Relaxed structures from a DFT study of these cases:
- the reaction C2F3O2* + H* → CHF3 + CO2* at a full inhibitor layer of CF3COOH (bound by CF3COOH + NH2* → C2O2F3* + NH3; 3.4 per nm²) on amorphous Si3N4 with 4.3 NH2 and 4.3 NH per nm²
- the reaction C2F3O2* + H* → CF3COOH at a full inhibitor layer of CF3COOH (bound by CF3COOH + NH2* → C2O2F3* + NH3; 3.4 per nm²) on amorphous Si3N4 with 4.3 NH2 and 4.3 NH per nm²

They can include metastable forms and reference structures, such as a clean host or a free molecule. Learned potentials proposed many of the starting structures, and made any amorphous part.

A slab (C7F9H19N42O8Si31), relaxed in r2SCAN+rVV10 with the first 39 atoms held:
116
Lattice="10.7284 0 0 0.5929 10.8538 0 0 0 27.5" pbc="T T F"
H 2.188 4.547 6
H 5.754 2.33 6.18
H 10.494 4.261 6.169
H 3.997 7.335 6.398
H 6.981 8.052 6.417
H 3.483 2.948 6.589
H 6.258 10.457 6.727
H 5.228 4.859 6.786
Si 1.007 4.577 6.898
H 1.956 8.568 7.009
H 10.335 1.802 7.178
N 3.734 6.919 7.282
Si 5.192 1.868 7.478
N 3.711 2.662 7.536
N 8.811 6.255 7.483
H 2.967 10.382 7.474
N 5.474 0.144 7.553
H 8.732 0.884 7.605
H 11.187 8.916 7.608
N 0.959 6.191 7.706
Si 7.428 7.49 7.714
N 8.138 0.096 7.828
Si 4.791 5.75 7.882
Si 2.231 7.385 7.867
N 10.335 8.554 8.019
N 1.193 3.546 8.275
Si 10.277 6.88 8.401
N 3.258 10.443 8.433
Si 10.619 2.415 8.501
N 6.178 6.616 8.522
Si 6.697 0.455 8.707
N 6.376 2.136 8.839
Si 2.889 3.427 8.774
Si 9.291 9.658 8.783
Si 8.696 4.95 8.914
N 7.897 8.588 8.904
N 9.094 3.269 8.985
N 3.942 4.813 9.137
N 2.371 7.853 9.543
N 0.548 1.119 9.521
Si 2.269 0.801 9.61
Si 3.481 9.267 9.643
Si 7.492 3.039 9.835
N 9.792 5.963 9.791
N 7.267 4.743 9.882
N 3.083 2.271 10.001
Si 6.638 8.914 10.04
N 4.978 8.65 10.05
Si 6.409 6.198 10.214
N 7.105 10.531 10.344
N 9.644 10.51 10.301
Si 3.926 5.102 10.828
N 3.416 10.573 10.814
Si 10.542 0.229 10.85
Si 1.95 7.089 11.113
N 7.059 7.571 11.072
N 4.997 6.307 11.237
N 2.295 5.353 11.27
N 7.774 2.492 11.476
Si 10.025 5.749 11.451
Si 8.432 10.32 11.504
Si 3.661 2.467 11.625
N 4.659 3.808 11.641
N 0.963 9.654 11.589
Si 4.669 7.954 11.661
N 10.515 4.114 11.821
N 11.094 7.053 11.761
N 4.741 1.277 12.217
N 10.505 1.349 12.165
N 3.009 8.006 12.165
Si 9.454 2.723 12.266
Si 1.442 4.244 12.312
Si 4.351 10.723 12.283
Si 10.626 8.574 12.441
N 8.947 8.853 12.359
Si 6.454 1.722 12.491
N 8.693 5.984 12.516
Si 7.936 7.492 12.49
N 2.217 2.72 12.567
H 4.877 4.134 12.581
N 5.246 9.289 12.642
N 7.389 0.37 12.876
Si 2.107 9.388 12.873
Si 1.226 1.426 13.186
N 2.301 0.027 13.321
H 8.861 5.568 13.426
H 5.429 9.146 13.629
H 7.905 10.716 13.745
O 6.343 2.759 13.839
O 1.367 4.984 13.853
O 6.983 7.547 13.892
N 0.816 8.857 13.874
N 9.243 2.856 13.985
O 3.597 5.224 14.109
H 8.418 3.275 14.387
C 2.461 5.38 14.474
O 0.573 1.921 14.612
H 0.815 8.344 14.74
C 6.055 2.228 15.031
C 10.068 2.383 14.994
C 7.553 7.511 15.095
O 5.754 1.088 15.243
O 8.719 7.341 15.317
C 2.169 6.12 15.8
F 2.807 7.304 15.787
F 7.047 4.237 15.858
F 5.809 8.873 15.915
F 0.869 6.357 15.985
O 9.76 2.403 16.153
C 6.145 3.28 16.162
F 5.621 6.73 16.214
C 6.491 7.743 16.193
F 4.954 3.866 16.314
F 2.627 5.408 16.826
F 6.496 2.711 17.299
F 7.052 7.864 17.381

A slab (C6F9H19N42O6Si31), relaxed in r2SCAN+rVV10 with the first 39 atoms held:
113
Lattice="10.7284 0 0 0.5929 10.8538 0 0 0 27.5" pbc="T T F"
H 2.188 4.547 6
H 5.754 2.33 6.18
H 10.494 4.261 6.169
H 3.997 7.335 6.398
H 6.981 8.052 6.417
H 3.483 2.948 6.589
H 6.258 10.457 6.727
H 5.228 4.859 6.786
Si 1.007 4.577 6.898
H 1.956 8.568 7.009
H 10.335 1.802 7.178
N 3.734 6.919 7.282
Si 5.192 1.868 7.478
N 3.711 2.662 7.536
N 8.811 6.255 7.483
H 2.967 10.382 7.474
N 5.474 0.144 7.553
H 8.732 0.884 7.605
H 11.187 8.916 7.608
N 0.959 6.191 7.706
Si 7.428 7.49 7.714
N 8.138 0.096 7.828
Si 4.791 5.75 7.882
Si 2.231 7.385 7.867
N 10.335 8.554 8.019
N 1.193 3.546 8.275
Si 10.277 6.88 8.401
N 3.258 10.443 8.433
Si 10.619 2.415 8.501
N 6.178 6.616 8.522
Si 6.697 0.455 8.707
N 6.376 2.136 8.839
Si 2.889 3.427 8.774
Si 9.291 9.658 8.783
Si 8.696 4.95 8.914
N 7.897 8.588 8.904
N 9.094 3.269 8.985
N 3.942 4.813 9.137
N 2.371 7.853 9.543
N 0.564 1.053 9.393
Si 2.28 0.808 9.596
Si 3.479 9.274 9.645
N 9.791 5.964 9.794
Si 7.512 3.035 9.87
N 7.27 4.745 9.895
N 3.055 2.288 10.028
Si 6.636 8.929 10.037
N 4.976 8.668 10.056
Si 6.405 6.205 10.219
N 9.634 10.482 10.275
N 7.103 10.544 10.35
Si 10.571 0.151 10.71
Si 3.917 5.121 10.826
N 3.404 10.588 10.824
Si 1.937 7.114 11.119
N 7.036 7.594 11.082
N 4.987 6.327 11.236
N 2.292 5.381 11.286
N 7.818 2.484 11.521
Si 9.999 5.767 11.46
N 0.96 9.611 11.532
Si 8.437 10.349 11.501
N 4.651 3.831 11.644
Si 3.645 2.497 11.66
Si 4.661 7.98 11.668
N 11.081 7.053 11.774
N 10.568 1.312 11.906
N 10.51 4.176 11.913
N 2.999 8.03 12.175
N 4.734 1.313 12.275
Si 9.651 2.667 12.349
Si 4.313 10.772 12.314
Si 1.454 4.311 12.375
Si 10.612 8.58 12.421
N 8.937 8.875 12.35
Si 6.482 1.747 12.512
N 8.66 6.016 12.515
Si 7.921 7.524 12.491
N 2.207 2.775 12.618
H 4.891 4.164 12.576
N 5.201 9.329 12.667
Si 2.08 9.433 12.847
N 7.405 0.383 12.899
Si 1.082 1.518 13.115
N 2.208 0.108 13.319
H 8.764 5.552 13.408
H 5.409 9.178 13.647
H 7.88 10.69 13.74
O 6.453 2.827 13.831
O 1.447 5.089 13.908
O 6.989 7.603 13.914
N 0.788 8.906 13.85
N 10.462 2.367 13.954
O 3.691 5.262 14.123
C 2.564 5.474 14.488
H 10.554 3.048 14.698
H 0.782 8.408 14.725
C 6.259 2.381 15.064
C 7.583 7.606 15.102
O 8.751 7.435 15.314
O 5.963 1.264 15.387
F 7.244 4.488 15.65
F 2.929 7.477 15.68
C 2.327 6.281 15.786
F 5.844 8.995 15.905
F 1.032 6.493 16.041
C 6.453 3.502 16.112
C 6.55 7.889 16.216
F 5.693 6.87 16.327
F 5.267 4.028 16.428
F 2.861 5.634 16.822
F 7.009 3.009 17.214
F 7.147 8.082 17.38
